Relaxed structures from a DFT study of these cases:
- tetrakis(dimethylamido)hafnium adsorbed on a full inhibitor layer of trichloro(propyl)silane (bound by Si(nPr)Cl3 + H* → SiC3H7Cl2* + HCl; 2.5 per nm²) on amorphous HfO2 with 6.7 OH per nm²
- the reaction Hf(NMe2)4 → HfC8H24N4(H)* (in which the surface's O-H bond parts, with what it took from the surface in brackets; Hf(NMe2)4 = tetrakis(dimethylamido)hafnium) at a full inhibitor layer of trichloro(propyl)silane (bound by Si(nPr)Cl3 + H* → SiC3H7Cl2* + HCl; 2.5 per nm²) on amorphous HfO2 with 6.7 OH per nm²
- the reaction O-H* + Hf(NMe2)4 → O-Hf(NMe2)3* + HNMe2 (Hf(NMe2)4 = tetrakis(dimethylamido)hafnium) at a full inhibitor layer of trichloro(propyl)silane (bound by Si(nPr)Cl3 + H* → SiC3H7Cl2* + HCl; 2.5 per nm²) on amorphous HfO2 with 6.7 OH per nm²
- the reaction O-[C3H7Cl2Si]* + Hf(NMe2)4 → O-Hf(NMe2)3* + [C3H7Cl2Si]NMe2* (Hf(NMe2)4 = tetrakis(dimethylamido)hafnium) at a full inhibitor layer of trichloro(propyl)silane (bound by Si(nPr)Cl3 + H* → SiC3H7Cl2* + HCl; 2.5 per nm²) on amorphous HfO2 with 6.7 OH per nm²
- tetrakis(dimethylamido)hafnium adsorbed on a full inhibitor layer of trichloro(propyl)silane (bound by Si(nPr)Cl3 + H* → SiC3H7Cl2* + HCl; 2.5 per nm²), less one molecule per cell, on amorphous HfO2 with 6.7 OH per nm²
- the reaction Hf(NMe2)4 → HfC8H24N4(H)* (in which the surface's O-H bond parts, with what it took from the surface in brackets; Hf(NMe2)4 = tetrakis(dimethylamido)hafnium) at a full inhibitor layer of trichloro(propyl)silane (bound by Si(nPr)Cl3 + H* → SiC3H7Cl2* + HCl; 2.5 per nm²), less one molecule per cell, on amorphous HfO2 with 6.7 OH per nm²
- the reaction O-[C3H7Cl2Si]* + Hf(NMe2)4 → O-Hf(NMe2)3* + [C3H7Cl2Si]NMe2* (Hf(NMe2)4 = tetrakis(dimethylamido)hafnium) at a full inhibitor layer of trichloro(propyl)silane (bound by Si(nPr)Cl3 + H* → SiC3H7Cl2* + HCl; 2.5 per nm²), less one molecule per cell, on amorphous HfO2 with 6.7 OH per nm²
- the reaction O-H* + Hf(NMe2)4 → O-Hf(NMe2)3* + HNMe2 (Hf(NMe2)4 = tetrakis(dimethylamido)hafnium) at a full inhibitor layer of trichloro(propyl)silane (bound by Si(nPr)Cl3 + H* → SiC3H7Cl2* + HCl; 2.5 per nm²), less one molecule per cell, on amorphous HfO2 with 6.7 OH per nm²

They can include metastable forms and reference structures, such as a clean host or a free molecule. Learned potentials proposed many of the starting structures, and made any amorphous part.

A slab (C12Cl4H43Hf29N3O63Si2), relaxed in r2SCAN+rVV10 with the first 49 atoms held:
156
Lattice="11.0452 0 0 -0.3012 10.8186 0 0 0 32.5" pbc="T T F"
H 3.936 6.808 6
O 4.147 7.473 6.655
H 0.503 1.544 7.021
H 2.618 3.776 7.005
O 1.034 0.885 7.479
O 1.971 3.436 7.627
H 6.892 8.544 7.691
O 1.544 9.102 7.869
O 9.528 8.735 8.066
Hf 3.057 7.979 8.209
H 4.377 10.627 8.22
O 2.018 6.307 8.3
O 4.565 9.685 8.312
O 6.901 8.257 8.61
Hf -0.088 9.996 8.559
O 10.165 4.413 8.75
Hf 2.333 1.742 8.914
O 4.261 1.958 8.916
Hf 1.026 4.792 8.981
H 6.879 6.044 8.958
O 9.872 0.572 9.287
O 6.962 5.309 9.578
O 7.571 2.533 9.751
Hf 8.725 8.243 9.782
O 1.72 0.124 9.932
Hf 5.617 9.168 10.042
O 1.548 3.061 10.13
Hf 8.717 4.309 10.109
O 3.958 7.954 10.117
Hf 5.618 2.347 10.356
O 9.403 6.454 10.389
O 10.53 9.066 10.431
O 5.564 0.263 10.567
Hf 8.797 1.012 10.78
O 7.66 9.826 10.836
O 0.983 5.385 10.872
O 5.046 4.194 10.951
O 6.887 7.56 10.973
O 9.74 2.813 11.216
Hf 6.206 5.764 11.69
O 1.466 8.172 11.661
Hf 0.733 10.249 11.7
Hf -0.152 6.857 11.828
Hf 0.517 3.438 11.92
O 7.726 4.499 11.956
O 4.279 2.079 12.061
O 6.846 1.814 12.203
Hf 3.387 7.977 12.179
O 5.192 9.052 12.168
O 9.969 0.175 12.253
O 1.004 1.502 12.359
O 4.153 6.134 12.375
Hf 5.173 0.319 12.647
O 10.298 5.045 12.613
O 2.784 10.181 12.566
Hf 4.028 3.936 12.772
O 9.401 8.111 12.758
Hf 7.367 8.703 12.755
O 2.062 4.114 13.22
O 6.769 6.893 13.484
O 6.651 10.466 13.527
Hf 7.433 3.184 13.624
O 5.782 4.373 13.556
O 0.434 9.903 13.731
O 0.384 6.899 13.923
Hf 10.716 1.049 13.981
O -0.078 3.124 14.203
O 8.798 1.727 14.283
O 2.986 8.127 14.264
O 4.369 0.272 14.525
Hf 10.276 5.147 14.59
O 3.852 2.988 14.697
Hf 10.09 8.611 14.709
Hf 2.256 10.123 14.715
O 8.336 4.672 14.808
O 7.965 8.798 14.8
O 1.533 1.192 15.05
O 6.453 1.968 15.037
Hf 1.865 3.209 15.097
H 5.69 4.909 15.136
Hf 7.827 0.176 15.185
Hf 7.398 6.693 15.41
O 9.587 10.544 15.397
Hf 1.862 6.951 15.453
O 9.478 6.851 15.582
O 0.941 4.991 15.725
O 0.967 8.656 15.926
Hf 4.737 1.617 16.024
O 5.874 5.391 15.981
O 3.231 6.113 16.572
O 6.35 0.09 16.665
O 2.997 10.791 16.722
O 6.543 7.922 16.751
O 2.993 2.997 16.938
H 5.885 10 16.976
H 0.523 1.461 17.18
H 6.468 3.231 17.238
O 5.533 3.051 17.394
H 5.908 7.509 17.352
Hf 4.381 4.876 17.561
H 2.636 2.884 17.832
H 9.364 0.376 17.876
H 0.104 9.871 17.889
H 9.387 2.148 18.026
Cl 8.423 5.365 18.054
C 0.292 1.192 18.216
Si 2.419 10.45 18.197
C 9.822 1.218 18.405
C 0.598 10.632 18.501
O 5.592 6.042 18.675
Cl 3.006 8.553 18.718
H 0.755 1.947 18.864
O 3.375 4.424 19.174
H 7.463 8.432 19.181
H 10.52 3.716 19.434
Si 6.996 6.085 19.419
Cl 3.713 0.929 19.471
H 9.542 1.136 19.457
H 0.466 5.179 19.484
H 0.432 10.352 19.549
H 9.668 7.543 19.946
C 7.52 7.743 20.032
C -0.058 4.444 20.112
H 9.138 9.944 20.513
H 10.17 4.974 20.624
C 8.904 7.799 20.687
H 6.748 8.063 20.744
N 0.851 3.818 21.048
Hf 2.749 4.513 21.023
Cl 7.048 4.728 20.965
H 10.859 1.985 21.25
H 5.249 2.364 21.279
H 1.568 8.23 21.31
C 9.202 9.17 21.28
H 4.074 8.013 21.423
H 8.972 7.04 21.473
H 0.588 6.787 21.634
N 2.657 6.452 21.669
H 10.202 9.207 21.716
C 0.21 2.811 21.861
H 4.751 6.437 21.872
C 1.514 7.302 21.902
C 3.898 7.109 22.025
H 8.483 9.421 22.063
C 4.889 2.471 22.302
H 10.408 3.226 22.429
N 3.812 3.429 22.372
H 0.923 2.386 22.57
H 4.571 1.479 22.657
H 5.742 2.782 22.924
H 1.437 7.6 22.961
H 3.91 7.411 23.085
C 3.4 3.671 23.744
H 2.581 4.399 23.785
H 3.044 2.75 24.229
H 4.224 4.07 24.353

A slab (C14Cl4H50Hf29N4O63Si2), relaxed in r2SCAN+rVV10 with the first 49 atoms held:
166
Lattice="11.0452 0 0 -0.3012 10.8186 0 0 0 32.5" pbc="T T F"
H 3.936 6.808 6
O 4.147 7.473 6.655
H 0.503 1.544 7.021
H 2.618 3.776 7.005
O 1.034 0.885 7.479
O 1.971 3.436 7.627
H 6.892 8.544 7.691
O 1.544 9.102 7.869
O 9.528 8.735 8.066
Hf 3.057 7.979 8.209
H 4.377 10.627 8.22
O 2.018 6.307 8.3
O 4.565 9.685 8.312
O 6.901 8.257 8.61
Hf -0.088 9.996 8.559
O 10.165 4.413 8.75
Hf 2.333 1.742 8.914
O 4.261 1.958 8.916
Hf 1.026 4.792 8.981
H 6.879 6.044 8.958
O 9.872 0.572 9.287
O 6.962 5.309 9.578
O 7.571 2.533 9.751
Hf 8.725 8.243 9.782
O 1.72 0.124 9.932
Hf 5.617 9.168 10.042
O 1.548 3.061 10.13
Hf 8.717 4.309 10.109
O 3.958 7.954 10.117
Hf 5.618 2.347 10.356
O 9.403 6.454 10.389
O 10.53 9.066 10.431
O 5.564 0.263 10.567
Hf 8.797 1.012 10.78
O 7.66 9.826 10.836
O 0.983 5.385 10.872
O 5.046 4.194 10.951
O 6.887 7.56 10.973
O 9.74 2.813 11.216
Hf 6.206 5.764 11.69
O 1.466 8.172 11.661
Hf 0.733 10.249 11.7
Hf -0.152 6.857 11.828
Hf 0.517 3.438 11.92
O 7.726 4.499 11.956
O 4.279 2.079 12.061
O 6.846 1.814 12.203
Hf 3.387 7.977 12.179
O 5.192 9.052 12.168
O 9.961 0.179 12.272
O 4.184 6.133 12.349
O 0.991 1.493 12.364
Hf 5.154 0.306 12.637
O 10.294 5.038 12.607
O 2.774 10.195 12.562
Hf 7.383 8.711 12.736
Hf 4.03 3.956 12.833
O 9.409 8.104 12.775
O 2.059 3.996 13.157
O 6.777 6.895 13.48
O 6.684 10.469 13.482
Hf 7.486 3.166 13.589
O 5.812 4.329 13.6
O 0.44 9.908 13.724
O 0.38 6.895 13.92
Hf 10.791 1.081 14.007
O 3.013 8.116 14.229
O 8.858 1.747 14.274
O -0.057 3.159 14.285
O 4.438 0.054 14.556
Hf 10.229 5.16 14.588
Hf 10.133 8.607 14.724
Hf 2.229 10.085 14.735
O 3.899 2.787 14.803
O 8.294 4.701 14.828
O 7.973 8.801 14.811
O 6.532 1.902 15.021
H 5.79 4.915 14.971
Hf 7.898 0.157 15.131
O 1.583 1.194 15.104
O 3.245 5.237 15.085
Hf 1.908 3.331 15.176
Hf 1.932 6.813 15.348
Hf 7.387 6.735 15.388
O 9.63 10.542 15.407
O 9.446 6.866 15.625
O 0.769 5.092 15.821
Hf 4.863 1.45 15.944
O 5.868 5.358 15.889
O 1.016 8.637 15.853
O 6.508 0.004 16.677
O 6.376 7.939 16.677
Hf 4.127 4.79 16.882
H 6.067 9.876 16.9
O 3.099 10.789 16.87
O 2.601 3.499 17.091
O 2.982 6.604 17.206
H 5.72 7.523 17.246
H 10.392 3.62 17.29
O 5.184 2.946 17.409
H -0.036 10.555 17.41
H 6.076 3.039 17.758
H 9.871 8.362 17.807
H 3.197 7.192 17.938
H 0.417 5.642 17.957
H 1.268 8.479 18.148
H 10.681 2.105 18.179
C 10.517 3.18 18.283
H 1.469 3.589 18.347
Cl 8.051 5.828 18.328
H 8.823 9.701 18.287
C -0.081 10.131 18.417
Si 2.754 10.355 18.367
C 9.767 9.195 18.509
O 5.021 5.521 18.631
C 1.223 9.4 18.736
H 9.602 3.37 18.848
N 0.634 3.795 18.965
C 0.51 5.278 18.981
H 0.104 0.146 19.117
Cl 4.323 9.208 19.141
H 1.412 5.707 19.424
Si 6.346 5.469 19.488
H 9.688 8.758 19.51
Cl 3.013 1.226 19.611
H 10.684 5.57 19.564
H 1.268 9.121 19.797
H 7.343 8.31 20.083
Cl 6.767 3.526 20.157
H 9.391 0.184 20.471
H 9.108 1.927 20.506
H 3.749 3.806 20.535
H 8.418 7.214 20.912
C 6.348 6.607 20.962
H 5.357 7.076 20.982
C 7.432 7.688 20.979
C 9.504 1.088 21.084
Hf 0.753 3.057 21.074
N 10.889 1.309 21.458
C 3.757 3.669 21.62
H 0.03 10.085 21.607
H 4.518 2.91 21.839
H 1.179 5.788 21.936
H 6.419 5.994 21.867
H 10.614 6.52 21.901
H 8.862 0.972 21.969
N 10.629 4.404 22.027
N 2.456 3.277 22.11
H 4.087 4.616 22.075
C 0.388 0.19 22.201
C 7.364 8.556 22.227
H 8.169 9.293 22.24
H 8.628 5.032 22.275
C 0.164 5.701 22.332
H 6.414 9.094 22.277
H 1.437 0.363 22.448
H 8.889 3.295 22.435
C 9.327 4.269 22.645
H 10.877 0.016 23.134
H 7.451 7.947 23.131
H 0.217 5.866 23.418
C 2.413 3.141 23.552
H 9.395 4.389 23.736
H 3.104 2.361 23.901
H 1.407 2.867 23.887
H 2.687 4.08 24.054

A slab (C14Cl4H50Hf29N4O63Si2), relaxed in r2SCAN+rVV10 with the first 49 atoms held:
166
Lattice="11.0452 0 0 -0.3012 10.8186 0 0 0 32.5" pbc="T T F"
H 3.936 6.808 6
O 4.147 7.473 6.655
H 0.503 1.544 7.021
H 2.618 3.776 7.005
O 1.034 0.885 7.479
O 1.971 3.436 7.627
H 6.892 8.544 7.691
O 1.544 9.102 7.869
O 9.528 8.735 8.066
Hf 3.057 7.979 8.209
H 4.377 10.627 8.22
O 2.018 6.307 8.3
O 4.565 9.685 8.312
O 6.901 8.257 8.61
Hf -0.088 9.996 8.559
O 10.165 4.413 8.75
Hf 2.333 1.742 8.914
O 4.261 1.958 8.916
Hf 1.026 4.792 8.981
H 6.879 6.044 8.958
O 9.872 0.572 9.287
O 6.962 5.309 9.578
O 7.571 2.533 9.751
Hf 8.725 8.243 9.782
O 1.72 0.124 9.932
Hf 5.617 9.168 10.042
O 1.548 3.061 10.13
Hf 8.717 4.309 10.109
O 3.958 7.954 10.117
Hf 5.618 2.347 10.356
O 9.403 6.454 10.389
O 10.53 9.066 10.431
O 5.564 0.263 10.567
Hf 8.797 1.012 10.78
O 7.66 9.826 10.836
O 0.983 5.385 10.872
O 5.046 4.194 10.951
O 6.887 7.56 10.973
O 9.74 2.813 11.216
Hf 6.206 5.764 11.69
O 1.466 8.172 11.661
Hf 0.733 10.249 11.7
Hf -0.152 6.857 11.828
Hf 0.517 3.438 11.92
O 7.726 4.499 11.956
O 4.279 2.079 12.061
O 6.846 1.814 12.203
Hf 3.387 7.977 12.179
O 5.192 9.052 12.168
O 9.957 0.182 12.274
O 4.182 6.134 12.346
O 0.988 1.493 12.366
Hf 5.15 0.308 12.642
O 10.292 5.036 12.607
O 2.774 10.199 12.566
Hf 7.378 8.704 12.741
Hf 4.029 3.957 12.831
O 9.406 8.101 12.788
O 2.055 4.006 13.153
O 6.765 6.897 13.477
O 6.685 10.466 13.49
Hf 7.477 3.161 13.587
O 5.813 4.332 13.605
O 0.435 9.908 13.724
O 0.387 6.885 13.913
Hf 10.781 1.076 14.007
O 3.025 8.122 14.23
O 8.846 1.744 14.291
O -0.056 3.151 14.284
O 4.444 0.065 14.564
Hf 10.248 5.146 14.588
O 3.892 2.766 14.729
Hf 10.136 8.605 14.732
Hf 2.232 10.092 14.736
O 8.303 4.702 14.838
O 7.953 8.78 14.832
O 6.512 1.898 15.023
H 5.787 4.932 14.975
Hf 7.882 0.152 15.145
O 1.578 1.192 15.103
O 3.26 5.237 15.077
Hf 1.925 3.321 15.162
Hf 1.94 6.816 15.331
Hf 7.437 6.708 15.383
O 9.616 10.533 15.407
O 9.482 6.849 15.634
O 0.797 5.073 15.813
O 1.011 8.636 15.844
Hf 4.825 1.491 15.948
O 5.875 5.385 15.89
O 6.496 0.034 16.704
O 3.068 10.768 16.837
Hf 4.131 4.825 16.885
O 6.69 7.739 16.95
H 6.055 9.952 17.043
O 2.708 3.43 17.055
H 10.85 3.435 17.247
O 2.955 6.63 17.182
O 5.32 3.043 17.332
H 6.263 3.247 17.333
H -0.125 10.501 17.445
H 6.054 7.284 17.512
H 0.711 5.444 17.917
H 3.194 7.21 17.911
H 9.834 8.28 17.861
H -0.037 1.955 18.224
H 1.241 8.449 18.17
C 10.809 3.024 18.258
Si 2.717 10.339 18.335
H 8.773 9.596 18.358
C -0.139 10.074 18.452
H 1.679 3.464 18.628
C 9.731 9.112 18.565
H 9.81 3.207 18.651
O 4.847 5.569 18.695
C 1.191 9.38 18.744
Cl 7.79 4.933 18.916
C 0.648 5.174 18.97
N 0.783 3.697 19.102
Cl 4.281 9.177 19.089
H 0.036 0.086 19.155
H 10.733 5.494 19.375
Cl 3.015 1.235 19.517
H 1.463 5.661 19.508
H 6.927 8.084 19.618
H 9.674 8.676 19.568
Si 5.926 5.279 19.812
H 1.268 9.116 19.808
H 9.038 0.776 20.017
H 8.936 2.488 20.448
H 8.117 7.301 20.614
C 7.116 7.743 20.641
C 9.151 1.49 20.844
Cl 5.526 3.533 20.853
C 6.111 6.66 21.041
H 5.109 7.098 21.138
Hf 0.505 3.107 21.278
H 7.846 9.672 21.298
H 10.376 10.14 21.305
N 10.483 1.42 21.437
H 10.225 6.636 21.482
H 8.374 1.273 21.587
H 0.832 6.048 21.648
C 7.102 8.93 21.591
H 6.125 9.42 21.591
H 8.34 5.115 21.932
C 10.727 0.13 22.047
N 10.381 4.587 21.979
H 6.365 6.252 22.025
H 2.497 1.039 22.146
C 10.868 5.952 22.056
N 2.143 3.103 22.449
H 0.664 0.099 22.519
H 3.929 1.973 22.545
H 8.667 3.474 22.5
C 9.035 4.498 22.515
H 7.321 8.616 22.617
C 2.857 1.871 22.752
H 9.674 10.733 22.818
H 3.721 4.371 23.04
H 2.114 5.115 23.085
H -0.152 6.309 23.095
C 2.661 4.189 23.261
H 9.007 4.853 23.555
H 2.738 1.604 23.812
H 2.579 3.952 24.331

A slab (C6Cl4H26Hf28O63Si2), relaxed in r2SCAN+rVV10 with the first 49 atoms held:
129
Lattice="11.0452 0 0 -0.3012 10.8186 0 0 0 30" pbc="T T F"
H 3.936 6.808 6
O 4.147 7.473 6.655
H 0.503 1.544 7.021
H 2.618 3.776 7.005
O 1.034 0.885 7.479
O 1.971 3.436 7.627
H 6.892 8.544 7.691
O 1.544 9.102 7.87
O 9.528 8.735 8.066
Hf 3.057 7.979 8.209
H 4.377 10.627 8.22
O 2.018 6.307 8.3
O 4.565 9.685 8.312
O 6.901 8.257 8.61
Hf -0.088 9.996 8.559
O 10.165 4.413 8.75
Hf 2.333 1.742 8.914
O 4.261 1.958 8.916
Hf 1.026 4.792 8.981
H 6.879 6.044 8.958
O 9.872 0.572 9.287
O 6.962 5.309 9.578
O 7.571 2.533 9.751
Hf 8.725 8.243 9.782
O 1.72 0.124 9.932
Hf 5.617 9.168 10.042
O 1.548 3.061 10.13
Hf 8.717 4.309 10.109
O 3.958 7.954 10.117
Hf 5.618 2.347 10.356
O 9.403 6.454 10.389
O 10.53 9.066 10.431
O 5.564 0.263 10.567
Hf 8.797 1.012 10.78
O 7.66 9.826 10.836
O 0.983 5.385 10.872
O 5.046 4.194 10.951
O 6.887 7.56 10.973
O 9.74 2.813 11.216
Hf 6.206 5.764 11.69
O 1.466 8.172 11.661
Hf 0.733 10.249 11.7
Hf -0.152 6.857 11.828
Hf 0.517 3.438 11.92
O 7.726 4.499 11.956
O 4.279 2.079 12.061
O 6.846 1.814 12.203
Hf 3.387 7.977 12.179
O 5.192 9.052 12.168
O 9.959 0.161 12.263
O 0.982 1.476 12.336
O 4.176 6.117 12.331
Hf 5.154 0.303 12.644
O 10.3 5.038 12.598
O 2.795 10.18 12.561
Hf 7.385 8.7 12.745
Hf 4.024 4.001 12.769
O 9.413 8.1 12.777
O 2.085 3.87 13.153
O 6.77 6.883 13.477
O 6.679 10.456 13.501
Hf 7.485 3.137 13.609
O 5.778 4.264 13.591
O 0.46 9.904 13.724
O 0.389 6.876 13.914
Hf 10.789 1.065 13.985
O -0.069 3.15 14.229
O 3.024 8.111 14.241
O 8.861 1.727 14.256
O 4.407 0.164 14.553
Hf 10.214 5.154 14.583
Hf 10.155 8.597 14.731
O 8.278 4.7 14.789
H 5.762 4.953 14.843
O 7.971 8.781 14.823
Hf 2.243 10.089 14.755
O 3.198 5.197 14.984
Hf 7.918 0.136 15.145
O 1.584 1.214 15.068
O 6.561 1.874 15.071
Hf 1.863 3.326 15.154
O 3.91 2.87 15.255
Hf 7.409 6.727 15.408
Hf 1.929 6.793 15.361
O 9.643 10.525 15.383
O 9.464 6.856 15.607
O 0.749 5.045 15.81
O 5.825 5.399 15.768
O 1.019 8.627 15.857
Hf 4.953 1.354 16.089
O 6.226 10.705 16.684
Hf 4.198 4.686 16.757
O 6.441 7.871 16.772
O 3.096 10.742 16.849
H 6.132 9.75 16.912
O 2.384 3.583 17.225
O 2.945 6.421 17.161
H 0.345 0.618 17.252
H 5.751 7.444 17.294
O 5.139 2.892 17.518
H 1.712 4.128 17.65
H 3.128 6.982 17.926
Cl 8.097 5.256 18.015
H 0.593 9.18 18.163
H 9.206 10.014 18.155
C 0.243 0.424 18.323
H 9.171 0.927 18.326
H 5.451 2.873 18.431
O 5.091 5.531 18.417
Si 2.653 10.418 18.369
C 9.832 0.117 18.648
C 0.873 10.086 18.71
H 0.552 1.338 18.841
Cl 3.789 8.8 19.053
Si 6.43 5.505 19.269
Cl 3.569 1.129 19.61
H 6.656 7.862 19.624
H 9.385 10.805 19.723
H 0.79 9.866 19.781
C 6.73 7.003 20.302
H 8.883 6.991 20.341
Cl 6.462 3.798 20.454
H 5.887 7.091 20.999
C 8.06 7.046 21.058
H 8.111 9.202 21.268
H 8.151 6.165 21.701
C 8.194 8.312 21.896
H 9.156 8.35 22.41
H 7.408 8.367 22.651

A slab (C14Cl4H50Hf29N4O63Si2), relaxed in r2SCAN+rVV10 with the first 49 atoms held:
166
Lattice="11.0452 0 0 -0.3012 10.8186 0 0 0 32.5" pbc="T T F"
H 3.936 6.808 6
O 4.147 7.473 6.655
H 0.503 1.544 7.021
H 2.618 3.776 7.005
O 1.034 0.885 7.479
O 1.971 3.436 7.627
H 6.892 8.544 7.691
O 1.544 9.102 7.869
O 9.528 8.735 8.066
Hf 3.057 7.979 8.209
H 4.377 10.627 8.22
O 2.018 6.307 8.3
O 4.565 9.685 8.312
O 6.901 8.257 8.61
Hf -0.088 9.996 8.559
O 10.165 4.413 8.75
Hf 2.333 1.742 8.914
O 4.261 1.958 8.916
Hf 1.026 4.792 8.981
H 6.879 6.044 8.958
O 9.872 0.572 9.287
O 6.962 5.309 9.578
O 7.571 2.533 9.751
Hf 8.725 8.243 9.782
O 1.72 0.124 9.932
Hf 5.617 9.168 10.042
O 1.548 3.061 10.13
Hf 8.717 4.309 10.109
O 3.958 7.954 10.117
Hf 5.618 2.347 10.356
O 9.403 6.454 10.389
O 10.53 9.066 10.431
O 5.564 0.263 10.567
Hf 8.797 1.012 10.78
O 7.66 9.826 10.836
O 0.983 5.385 10.872
O 5.046 4.194 10.951
O 6.887 7.56 10.973
O 9.74 2.813 11.216
Hf 6.206 5.764 11.69
O 1.466 8.172 11.661
Hf 0.733 10.249 11.7
Hf -0.152 6.857 11.828
Hf 0.517 3.438 11.92
O 7.726 4.499 11.956
O 4.279 2.079 12.061
O 6.846 1.814 12.203
Hf 3.387 7.977 12.179
O 5.192 9.052 12.168
O 9.966 0.18 12.266
O 0.998 1.493 12.354
O 4.188 6.131 12.355
Hf 5.156 0.302 12.64
O 10.294 5.043 12.613
O 2.781 10.194 12.565
Hf 7.386 8.709 12.74
Hf 4.043 3.946 12.831
O 9.411 8.112 12.782
O 2.067 4.022 13.148
O 6.771 6.9 13.476
O 6.694 10.472 13.487
Hf 7.494 3.162 13.586
O 5.814 4.327 13.618
O 0.447 9.914 13.725
O 0.379 6.892 13.925
Hf 10.788 1.075 13.999
O -0.044 3.157 14.228
O 3.006 8.107 14.232
O 8.861 1.75 14.286
O 4.458 0.044 14.561
Hf 10.237 5.162 14.601
O 3.865 2.75 14.742
Hf 10.146 8.613 14.735
Hf 2.238 10.083 14.739
O 8.293 4.708 14.823
O 7.958 8.793 14.828
O 6.533 1.903 15.019
H 5.79 4.923 14.958
Hf 7.894 0.157 15.146
O 1.572 1.221 15.087
Hf 1.894 3.351 15.107
O 3.228 5.204 15.146
Hf 7.436 6.733 15.381
Hf 1.923 6.809 15.368
O 9.627 10.537 15.402
O 9.472 6.866 15.613
O 0.781 5.041 15.818
Hf 4.844 1.477 15.93
O 5.885 5.395 15.873
O 1.023 8.659 15.859
O 6.487 0.014 16.684
O 3.351 0.064 16.83
Hf 4.232 4.934 16.949
O 6.58 7.795 16.87
H 6.038 9.914 16.977
O 2.705 3.451 17.117
H 0.298 1.538 17.17
O 2.988 6.685 17.158
O 5.301 3.063 17.301
H 6.246 3.254 17.32
H 6.064 7.333 17.543
H 0.162 9.965 17.757
H 2.549 2.964 17.935
H 3.041 7.306 17.895
H 9.254 0.297 17.962
C 0.143 1.24 18.211
H 9.168 2.055 18.209
Cl 8.403 5.051 18.258
Si 2.392 10.719 18.285
C 0.55 10.72 18.448
C 9.695 1.142 18.5
O 4.852 5.547 18.729
Cl 10.787 7.311 18.729
H 0.578 2.024 18.841
H 7.714 8.203 18.762
Cl 3.185 9.044 19.239
H 6.533 2.653 19.43
H 2.126 5.684 19.36
Cl 3.394 1.445 19.493
H 0.336 10.355 19.46
H 9.509 0.976 19.565
H 1.122 4.263 19.646
Si 9.119 6.459 19.608
H 7.007 10.463 19.739
C 7.88 7.815 19.773
C 1.746 5.025 20.143
H 6.924 7.371 20.085
H 9.215 3.676 20.379
H 9.188 9.42 20.39
C 6.55 2.443 20.5
Hf 4.736 5.03 20.61
H 6.021 1.495 20.656
C 8.242 8.968 20.711
C 7.146 10.021 20.73
H 7.593 2.284 20.803
H 1.075 5.624 20.771
N 2.822 4.435 20.907
N 9.517 5.642 21.041
H 6.191 9.58 21.028
N 5.932 3.513 21.245
C 9.505 4.213 21.278
H 7.682 0.007 21.429
H 1.714 2.738 21.504
H 10.499 3.866 21.583
H 8.401 8.602 21.727
H 3.021 7.279 21.806
C 2.331 3.543 21.93
N 4.995 6.57 21.94
H 10.24 7.429 21.898
H 8.794 3.956 22.072
C 10.012 6.401 22.179
H 4.205 8.513 22.253
H 7.002 6.109 22.357
C 3.936 7.453 22.379
H 3.156 3.07 22.468
H -0.107 5.954 22.559
C 5.933 3.235 22.669
H 1.709 4.075 22.667
C 6.198 6.758 22.72
H 6.56 7.795 22.669
H 5.432 2.281 22.897
H 9.285 6.42 23.001
H 6.956 3.165 23.071
H 5.419 4.026 23.225
H 3.697 7.302 23.444
H 6.035 6.529 23.787
